Relaxed structures from a DFT study of SiMeCl3 adsorbed on hydroxylated anatase TiO2(001), with 4.7 terminal OH per nm²

They can include metastable forms and reference structures, such as a clean host or a free molecule. Learned potentials proposed many of the starting structures, and made any amorphous part.

A slab (CCl3H15O78SiTi36), relaxed in r2SCAN+rVV10 with the first 63 atoms held:
134
Lattice="11.3252 0 0 0 11.3252 0 0 0 33" pbc="T T F"
H 8.209 0.358 5
H 1.219 0.565 5.51
H 5.074 3.08 5.616
O 7.602 0.597 5.709
H 11.316 2.146 5.725
O 0.296 0.587 5.818
O 3.492 0.589 5.821
H 3.692 1.567 5.768
H 7.426 2.144 5.76
O 11.254 3.138 5.788
O 4.137 3.077 5.883
O 7.269 3.125 5.881
O 0.017 5.879 6.621
O 3.733 5.895 6.627
O 7.56 5.909 6.598
O 11.28 9.149 6.622
O 3.805 9.166 6.598
O 7.571 9.197 6.658
Ti 11.31 4.165 7.205
Ti 3.755 10.856 7.22
Ti 7.536 10.867 7.233
Ti 3.772 4.221 7.28
Ti 7.527 4.213 7.252
Ti 11.322 10.812 7.269
Ti -0.001 7.499 7.414
Ti 3.772 7.538 7.405
Ti 7.549 7.511 7.417
O 9.453 11.131 7.65
O 5.666 11.151 7.643
O 1.909 3.917 7.657
O 9.411 4.004 7.693
O 5.644 4.198 7.778
O 5.663 7.532 7.775
O 9.434 7.519 7.785
O 1.884 7.566 7.78
O 1.871 10.9 7.752
O 3.765 3.738 9.233
O 7.541 3.722 9.218
O 11.323 3.737 9.187
O 7.551 11.246 9.197
O 11.315 11.25 9.237
O 3.781 11.277 9.204
O 3.774 7.502 9.328
O 7.546 7.479 9.333
O 11.324 7.494 9.337
Ti 1.874 3.714 9.639
Ti 9.431 3.734 9.633
Ti 5.655 11.305 9.639
Ti 9.438 11.298 9.65
Ti 5.659 3.75 9.663
Ti 1.887 7.501 9.727
Ti 5.658 7.518 9.728
Ti 9.437 7.51 9.728
Ti 1.89 11.271 9.658
O 1.877 1.839 10.058
O 5.665 1.846 10.059
O 9.434 1.844 10.06
O 1.883 5.615 10.093
O 5.657 5.631 10.125
O 9.435 5.617 10.103
O 1.894 9.389 10.119
O 5.66 9.404 10.093
O 9.427 9.398 10.096
O 5.643 11.277 11.6
O 1.925 3.742 11.652
O 5.666 3.731 11.695
O 9.391 3.748 11.669
O 1.91 7.495 11.678
O 5.657 7.52 11.702
O 9.4 7.504 11.669
O 1.845 11.285 11.674
O 9.46 11.289 11.651
Ti 5.646 9.415 12.043
Ti 9.442 9.42 12.037
Ti 5.652 1.82 12.074
Ti 1.867 1.869 12.094
Ti 9.449 1.879 12.091
Ti 1.941 5.606 12.086
Ti 5.676 5.587 12.118
Ti 9.396 5.619 12.103
Ti 1.836 9.409 12.053
O 11.317 1.926 12.432
O 11.306 9.312 12.435
O 7.539 9.431 12.442
O 3.772 1.822 12.5
O 7.538 1.802 12.483
O 0.013 5.601 12.525
O 3.793 5.638 12.546
O 3.743 9.44 12.453
O 7.549 5.631 12.577
O 5.663 1.398 13.963
O 1.832 9.245 14.03
O 9.441 9.268 13.987
O 5.643 9.449 14
O 9.394 1.781 14.056
O 1.904 1.858 14.055
O 1.893 5.849 14.061
O 5.661 5.764 14.117
O 9.474 5.952 14.057
Ti 3.739 9.414 14.348
Ti 7.548 1.395 14.44
Ti 0.02 5.707 14.418
Ti 7.537 9.392 14.354
Ti 11.29 9.46 14.409
Ti 3.777 1.431 14.476
Ti 0.011 1.704 14.501
Ti 3.813 6.065 14.524
O 0.039 11.226 14.452
Ti 7.566 6.065 14.568
O 11.154 3.834 14.703
O 3.812 7.734 15.105
O 7.642 11.047 15.099
O 3.64 11.057 15.099
O 7.505 7.762 15.169
O 11.322 7.538 15.34
H 10.991 3.728 15.658
O 7.16 2.535 15.835
O 4.102 2.489 15.865
H 3.924 3.468 15.986
H 7.569 4.054 16.026
O 3.666 5.006 16.021
O 7.697 5.045 15.995
H 6.213 2.532 16.075
O 11.291 1.872 16.321
H 2.88 5.16 16.573
Cl 10.767 9.83 16.817
H 11.265 1.121 16.925
Cl 0.579 5.338 16.954
Si 0.002 7.598 17.001
H 9.154 6.602 17.471
Cl 1.801 8.069 17.888
C 9.863 7.192 18.059
H 9.359 8.082 18.43
H 10.184 6.574 18.898

A slab (CCl3H15O78SiTi36), relaxed in r2SCAN+rVV10 with the first 63 atoms held:
134
Lattice="11.3252 0 0 0 11.3252 0 0 0 33" pbc="T T F"
H 8.209 0.358 5
H 1.219 0.565 5.51
H 5.074 3.08 5.616
O 7.602 0.597 5.709
H 11.316 2.146 5.725
O 0.296 0.587 5.818
O 3.492 0.589 5.821
H 3.692 1.567 5.768
H 7.426 2.144 5.76
O 11.254 3.138 5.788
O 4.137 3.077 5.883
O 7.269 3.125 5.881
O 0.017 5.879 6.621
O 3.733 5.895 6.627
O 7.56 5.909 6.598
O 11.28 9.149 6.622
O 3.805 9.166 6.598
O 7.571 9.197 6.658
Ti 11.31 4.165 7.205
Ti 3.755 10.856 7.22
Ti 7.536 10.867 7.233
Ti 3.772 4.221 7.28
Ti 7.527 4.213 7.252
Ti 11.322 10.812 7.269
Ti -0.001 7.499 7.414
Ti 3.772 7.538 7.405
Ti 7.549 7.511 7.417
O 9.453 11.131 7.65
O 5.666 11.151 7.643
O 1.909 3.917 7.657
O 9.411 4.004 7.693
O 5.644 4.198 7.778
O 5.663 7.532 7.775
O 9.434 7.519 7.785
O 1.884 7.566 7.78
O 1.871 10.9 7.752
O 3.765 3.738 9.233
O 7.541 3.722 9.218
O 11.323 3.737 9.187
O 7.551 11.246 9.197
O 11.315 11.25 9.237
O 3.781 11.277 9.204
O 3.774 7.502 9.328
O 7.546 7.479 9.333
O 11.324 7.494 9.337
Ti 1.874 3.714 9.639
Ti 9.431 3.734 9.633
Ti 5.655 11.305 9.639
Ti 9.438 11.298 9.65
Ti 5.659 3.75 9.663
Ti 1.887 7.501 9.727
Ti 5.658 7.518 9.728
Ti 9.437 7.51 9.728
Ti 1.89 11.271 9.658
O 1.877 1.839 10.058
O 5.665 1.846 10.059
O 9.434 1.844 10.06
O 1.883 5.615 10.093
O 5.657 5.631 10.125
O 9.435 5.617 10.103
O 1.894 9.389 10.119
O 5.66 9.404 10.093
O 9.427 9.398 10.096
O 5.607 11.295 11.605
O 9.48 11.291 11.616
O 1.883 3.72 11.674
O 5.648 3.709 11.692
O 9.446 3.707 11.663
O 1.874 7.521 11.666
O 5.658 7.529 11.708
O 9.418 7.516 11.708
O 1.886 11.29 11.659
Ti 1.872 9.409 12.05
Ti 5.659 9.416 12.036
Ti 9.394 9.412 12.038
Ti 5.652 1.823 12.081
Ti 9.464 1.842 12.063
Ti 1.897 1.862 12.097
Ti 1.873 5.622 12.094
Ti 5.681 5.595 12.116
Ti 9.402 5.579 12.11
O 7.542 5.606 12.445
O 7.531 9.489 12.424
O 7.57 1.742 12.479
O 0.011 1.804 12.526
O 3.765 5.646 12.514
O 11.319 5.624 12.527
O 3.761 9.407 12.452
O 11.298 9.382 12.451
O 3.778 1.819 12.553
O 5.71 1.542 14.041
O 9.43 1.696 14.05
O 1.885 6.062 13.986
O 1.866 9.398 14.014
O 5.668 9.581 13.988
O 9.382 9.579 14.013
O 1.886 1.727 14.091
O 9.45 5.58 14.09
O 5.611 5.675 14.114
Ti 11.289 9.409 14.344
Ti 7.588 1.789 14.442
O 7.219 3.674 14.426
Ti 7.518 9.343 14.378
Ti 3.761 9.446 14.361
Ti 0.04 1.436 14.503
Ti 3.794 1.436 14.535
H 6.257 3.74 14.529
Ti 0.002 6.049 14.496
Ti 3.769 6.101 14.463
O 7.567 7.596 14.489
Ti 7.591 5.767 14.573
O 3.869 7.787 15.091
O 11.184 7.76 15.081
O 0.014 11.096 15.094
O 3.738 11.077 15.179
O 7.549 11.278 15.347
O 3.939 2.52 15.911
O 0.335 5.025 15.911
O 3.374 5.005 15.896
O 11.205 2.507 15.988
H 3.758 3.504 15.995
H 0.173 4.04 16.001
H 2.426 5.018 16.132
O 7.622 5.556 16.348
H 10.365 2.412 16.476
Cl 8.12 2.394 16.783
H 7.7 4.707 16.807
Cl 6.989 8.996 16.886
Si 7.485 11.088 16.985
H 5.427 1.029 17.372
Cl 9.317 10.912 17.882
C 6.101 0.441 17.998
H 5.538 10.95 18.45
H 6.487 1.095 18.779

A slab (CCl3H15O78SiTi36), relaxed in r2SCAN+rVV10 with the first 63 atoms held:
134
Lattice="11.3252 0 0 0 11.3252 0 0 0 33" pbc="T T F"
H 8.209 0.358 5
H 1.219 0.565 5.51
H 5.074 3.08 5.616
O 7.602 0.597 5.709
H 11.316 2.146 5.725
O 0.296 0.587 5.818
O 3.492 0.589 5.821
H 3.692 1.567 5.768
H 7.426 2.144 5.76
O 11.254 3.138 5.788
O 4.137 3.077 5.883
O 7.269 3.125 5.881
O 0.017 5.879 6.621
O 3.733 5.895 6.627
O 7.56 5.909 6.598
O 11.28 9.149 6.622
O 3.805 9.166 6.598
O 7.571 9.197 6.658
Ti 11.31 4.165 7.205
Ti 3.755 10.856 7.22
Ti 7.536 10.867 7.233
Ti 3.772 4.221 7.28
Ti 7.527 4.213 7.252
Ti 11.322 10.812 7.269
Ti -0.001 7.499 7.414
Ti 3.772 7.538 7.405
Ti 7.549 7.511 7.417
O 9.453 11.131 7.65
O 5.666 11.151 7.643
O 1.909 3.917 7.657
O 9.411 4.004 7.693
O 5.644 4.198 7.778
O 5.663 7.532 7.775
O 9.434 7.519 7.785
O 1.884 7.566 7.78
O 1.871 10.9 7.752
O 3.765 3.738 9.233
O 7.541 3.722 9.218
O 11.323 3.737 9.187
O 7.551 11.246 9.197
O 11.315 11.25 9.237
O 3.781 11.277 9.204
O 3.774 7.502 9.328
O 7.546 7.479 9.333
O 11.324 7.494 9.337
Ti 1.874 3.714 9.639
Ti 9.431 3.734 9.633
Ti 5.655 11.305 9.639
Ti 9.438 11.298 9.65
Ti 5.659 3.75 9.663
Ti 1.887 7.501 9.727
Ti 5.658 7.518 9.728
Ti 9.437 7.51 9.728
Ti 1.89 11.271 9.658
O 1.877 1.839 10.058
O 5.665 1.846 10.059
O 9.434 1.844 10.06
O 1.883 5.615 10.093
O 5.657 5.631 10.125
O 9.435 5.617 10.103
O 1.894 9.389 10.119
O 5.66 9.404 10.093
O 9.427 9.398 10.096
O 1.948 11.291 11.633
O 5.658 11.297 11.64
O 9.366 11.29 11.611
O 1.896 3.7 11.653
O 5.649 3.729 11.694
O 9.422 3.705 11.678
O 1.868 7.509 11.711
O 5.658 7.538 11.669
O 9.449 7.517 11.704
Ti 1.849 9.403 12.049
Ti 5.654 9.421 12.04
Ti 9.459 9.412 12.038
Ti 1.918 1.829 12.068
Ti 9.398 1.832 12.071
Ti 5.649 1.865 12.1
Ti 1.855 5.573 12.094
Ti 5.659 5.63 12.103
Ti 9.459 5.587 12.118
O 0.007 5.591 12.433
O 3.76 9.4 12.45
O 7.55 9.38 12.449
O 11.315 9.511 12.422
O 0.003 1.722 12.468
O 7.536 1.814 12.528
O 7.54 5.628 12.531
O 3.769 5.651 12.509
O 3.776 1.812 12.553
O 9.437 1.581 14.038
O 5.643 6.045 14.005
O 5.652 9.406 14.005
O 1.846 9.581 14.014
O 9.458 9.557 14.009
O 1.856 1.734 14.067
O 5.674 1.723 14.085
O 1.919 5.561 14.094
O 9.415 5.693 14.083
Ti 3.756 9.434 14.344
Ti 7.555 9.399 14.344
Ti 0.014 1.781 14.396
O 11.027 3.679 14.423
O 0.033 7.588 14.437
Ti 11.317 9.341 14.408
Ti 7.534 1.409 14.509
Ti 3.764 6.066 14.461
Ti 7.544 6.06 14.494
Ti 3.785 1.457 14.559
Ti 0.04 5.771 14.551
H 10.094 3.739 14.681
O 3.635 7.759 15.056
O 7.633 7.77 15.106
O 3.781 11.085 15.143
O 7.503 11.082 15.115
O 0.005 11.303 15.316
O 4.142 4.984 15.907
O 7.273 5 15.895
O 3.719 2.445 16.01
O 7.707 2.469 16.013
H 7.449 4.029 16.036
H 3.786 3.439 16.067
H 5.085 4.995 16.154
O 0.066 5.596 16.335
H 8.217 2.103 16.751
Cl 0.052 2.304 16.838
H 0.153 4.799 16.871
Cl 11.229 9.008 16.862
Si 11.32 11.248 16.974
H 2.332 0.42 17.427
Cl 9.464 0.058 17.894
C 1.518 0.003 18.025
H 1.811 10.349 18.399
H 1.347 0.681 18.861

A slab (CCl3H15O78SiTi36), relaxed in r2SCAN+rVV10 with the first 63 atoms held:
134
Lattice="11.3252 0 0 0 11.3252 0 0 0 33" pbc="T T F"
H 8.209 0.358 5
H 1.219 0.565 5.51
H 5.074 3.08 5.616
O 7.602 0.597 5.709
H 11.316 2.146 5.725
O 0.296 0.587 5.818
O 3.492 0.589 5.821
H 3.692 1.567 5.768
H 7.426 2.144 5.76
O 11.254 3.138 5.788
O 4.137 3.077 5.883
O 7.269 3.125 5.881
O 0.017 5.879 6.621
O 3.733 5.895 6.627
O 7.56 5.909 6.598
O 11.28 9.149 6.622
O 3.805 9.166 6.598
O 7.571 9.197 6.658
Ti 11.31 4.165 7.205
Ti 3.755 10.856 7.22
Ti 7.536 10.867 7.233
Ti 3.772 4.221 7.28
Ti 7.527 4.213 7.252
Ti 11.322 10.812 7.269
Ti -0.001 7.499 7.414
Ti 3.772 7.538 7.405
Ti 7.549 7.511 7.417
O 9.453 11.131 7.65
O 5.666 11.151 7.643
O 1.909 3.917 7.657
O 9.411 4.004 7.693
O 5.644 4.198 7.778
O 5.663 7.532 7.775
O 9.434 7.519 7.785
O 1.884 7.566 7.78
O 1.871 10.9 7.752
O 3.765 3.738 9.233
O 7.541 3.722 9.218
O 11.323 3.737 9.187
O 7.551 11.246 9.197
O 11.315 11.25 9.237
O 3.781 11.277 9.204
O 3.774 7.502 9.328
O 7.546 7.479 9.333
O 11.324 7.494 9.337
Ti 1.874 3.714 9.639
Ti 9.431 3.734 9.633
Ti 5.655 11.305 9.639
Ti 9.438 11.298 9.65
Ti 5.659 3.75 9.663
Ti 1.887 7.501 9.727
Ti 5.658 7.518 9.728
Ti 9.437 7.51 9.728
Ti 1.89 11.271 9.658
O 1.877 1.839 10.058
O 5.665 1.846 10.059
O 9.434 1.844 10.06
O 1.883 5.615 10.093
O 5.657 5.631 10.125
O 9.435 5.617 10.103
O 1.894 9.389 10.119
O 5.66 9.404 10.093
O 9.427 9.398 10.096
O 5.646 11.286 11.605
O 9.436 11.295 11.637
O 1.875 3.721 11.67
O 5.667 3.721 11.694
O 9.428 3.723 11.679
O 1.884 7.512 11.672
O 5.661 7.518 11.699
O 9.429 7.508 11.688
O 1.883 11.294 11.656
Ti 1.882 9.413 12.041
Ti 5.656 9.409 12.032
Ti 9.426 9.414 12.029
Ti 5.651 1.828 12.081
Ti 1.886 1.861 12.102
Ti 9.428 1.865 12.095
Ti 1.883 5.611 12.095
Ti 5.67 5.588 12.126
Ti 9.433 5.601 12.127
O 3.768 9.411 12.437
O 7.542 9.412 12.428
O 11.318 9.386 12.429
O 3.761 1.841 12.532
O 7.55 1.812 12.509
O 11.315 1.811 12.541
O -0.001 5.591 12.537
O 3.781 5.617 12.527
O 7.543 5.618 12.576
O 5.664 1.428 13.974
O 1.899 6.023 13.988
O 1.876 9.431 13.994
O 9.431 9.428 13.975
O 5.657 9.476 13.983
O 1.88 1.719 14.091
O 9.414 1.707 14.093
O 5.634 5.789 14.116
O 9.455 5.863 14.069
Ti 11.31 9.402 14.344
Ti 3.769 9.434 14.355
Ti 7.543 9.408 14.353
Ti 0.004 1.44 14.505
Ti 3.788 1.419 14.515
Ti 7.539 1.391 14.476
Ti 0.015 6.078 14.506
Ti 3.773 6.1 14.481
Ti 7.559 6.058 14.561
O 3.801 7.78 15.116
O 7.529 7.776 15.127
O 11.321 7.781 15.124
O 7.586 11.059 15.141
O 11.306 11.099 15.098
O 3.721 11.063 15.167
O 4.077 2.497 15.896
O 7.168 2.526 15.878
O 0.258 5.023 15.907
O 3.421 4.974 15.902
O 11.296 2.485 16.028
H 3.857 3.473 15.966
H 0.123 4.037 16.013
H 7.532 4.071 16.05
O 7.617 5.062 16.004
H 6.226 2.523 16.134
H 2.483 4.977 16.167
H 10.671 2.221 16.722
H 0.986 11.3 17.379
Cl 9.654 9.188 17.526
Cl 9.178 1.087 18.073
C 0.757 11.091 18.425
Si 10.288 10.774 18.642
H 1.325 10.215 18.743
H 1.062 0.619 19.033
Cl 9.841 10.395 20.591
